Relaxed structures: Al0.1875Ga0.8125As/GaP0.5Sb0.5 on Al0.1875Ga0.8125As(001)

Each layer is strained to the substrate's lattice, and an alloy is one quasirandom cell.

Bulk GaP0.5Sb0.5, strained in its (001) plane (16 Ga, 8 P and 8 Sb atoms), relaxed in r2SCAN+rVV10:
32
Lattice="7.996 0 0 0 7.996 0 0 0 11.7086" pbc="T T T"
Ga 7.84 3.837 0.734
Ga 7.982 0.12 0.885
Ga 4.19 4.001 0.891
Ga 3.99 0.015 1.037
Sb 1.97 3.977 2.248
P 6.034 0.033 2.273
P 1.944 0.062 2.278
P 6.067 3.951 2.283
Ga 6.121 6.001 3.533
Ga 6.015 1.979 3.658
Ga 1.833 6.163 3.657
Ga 1.996 1.873 3.787
P 4.046 1.929 5.036
P 7.962 1.96 5.044
P 7.935 6.052 5.038
Sb 4.017 6.028 5.071
Ga 7.982 4.005 6.276
Ga 7.876 0.013 6.433
Ga 3.995 3.807 6.429
Ga 4.159 0.156 6.588
Sb 1.972 0.049 7.995
P 6.067 0.077 7.957
Sb 1.94 3.927 7.974
Sb 6.039 3.965 7.977
Ga 6.005 6.182 9.334
Ga 6.144 1.853 9.512
Ga 2.016 5.979 9.512
Ga 1.813 1.992 9.693
Sb 4.032 1.959 11.047
Sb 7.947 6.023 11.032
P 7.919 1.93 11.071
Sb 4.068 6.055 11.051

A superlattice of the two layers (4 Al, 24 As, 44 Ga, 14 P and 10 Sb atoms), relaxed in r2SCAN:
96
Lattice="7.996 0 0 0 7.996 0 0 0 34.5316" pbc="T T T"
Al 7.969 0.01 0.595
Ga 7.994 3.994 0.568
Ga 4.028 0.113 0.698
Ga 3.994 3.873 0.652
As 1.976 0.023 2.04
As 1.978 3.975 2.041
As 6.013 3.978 2.043
As 6.025 0.025 2.09
Ga 1.968 1.998 3.496
Ga 6.021 2.011 3.512
Ga 2.002 6 3.451
Ga 5.993 5.991 3.466
As 3.992 2.005 4.9
As 0.003 5.995 4.894
As 3.994 5.995 4.894
As 0.001 2.004 4.952
Ga 3.996 0.002 6.33
Al 0.001 4.013 6.341
Ga 3.995 4.001 6.333
Al 7.995 7.985 6.338
As 1.999 4.004 7.76
As 5.995 4.004 7.762
As 1.998 7.994 7.762
As 5.995 7.994 7.764
Ga 2.002 2.006 9.186
Ga 5.993 2.003 9.193
Ga 2.003 5.994 9.191
Ga 5.991 5.997 9.197
As 0.004 2.003 10.617
As 3.993 2.005 10.62
As 0.004 5.997 10.619
As 3.992 5.994 10.617
Al 0.016 0.002 12.038
Ga 3.985 7.993 12.034
Ga 3.997 4.004 12.051
Ga 7.995 4 12.052
As 5.996 7.992 13.423
As 2.002 4.004 13.486
As 5.992 4.005 13.483
As 2.003 7.992 13.485
Ga 2.016 2.002 14.908
Ga 5.976 1.968 14.861
Ga 2.001 5.996 14.932
Ga 5.998 6.033 14.888
As 4.02 1.98 16.339
As 7.971 1.972 16.275
As 4.023 6.02 16.341
As 7.975 6.018 16.337
Ga 4.133 4.001 17.724
Ga 7.884 3.962 17.676
Ga 4.001 0 17.818
Ga 7.989 0.032 17.776
P 1.974 0.029 19.142
P 6.016 0.014 19.129
P 6.029 3.974 19.134
Sb 1.989 3.989 19.193
Ga 6.092 6 20.427
Ga 6.01 1.98 20.516
Ga 1.868 6.172 20.588
Ga 1.997 1.845 20.667
P 4.049 1.916 21.932
P 7.955 1.952 21.928
P 7.931 6.054 21.926
Sb 4.029 6.025 22.021
Ga 7.979 4.002 23.18
Ga 7.872 0.01 23.341
Ga 3.995 3.785 23.35
Ga 4.162 0.162 23.516
Sb 1.967 0.047 24.926
P 6.07 0.08 24.886
Sb 1.936 3.92 24.901
Sb 6.041 3.96 24.904
Ga 6.006 6.184 26.271
Ga 6.143 1.85 26.455
Ga 2.021 5.972 26.456
Ga 1.811 1.989 26.638
P 7.915 1.924 28.02
Sb 4.034 1.954 28.007
Sb 7.946 6.028 27.985
Sb 4.076 6.061 28.009
Ga 7.83 3.831 29.392
Ga 7.984 0.124 29.569
Ga 4.21 4.002 29.56
Ga 3.99 0.015 29.732
Sb 1.968 3.967 30.884
P 6.042 0.042 30.981
P 1.938 0.066 30.986
P 6.077 3.947 30.976
Ga 6.153 5.998 32.239
Ga 1.815 6.124 32.319
Ga 6.01 1.987 32.396
Ga 1.995 1.91 32.482
Sb 4.004 6.01 33.708
P 4.019 1.971 33.776
P 7.979 1.985 33.784
P 7.962 6.021 33.772
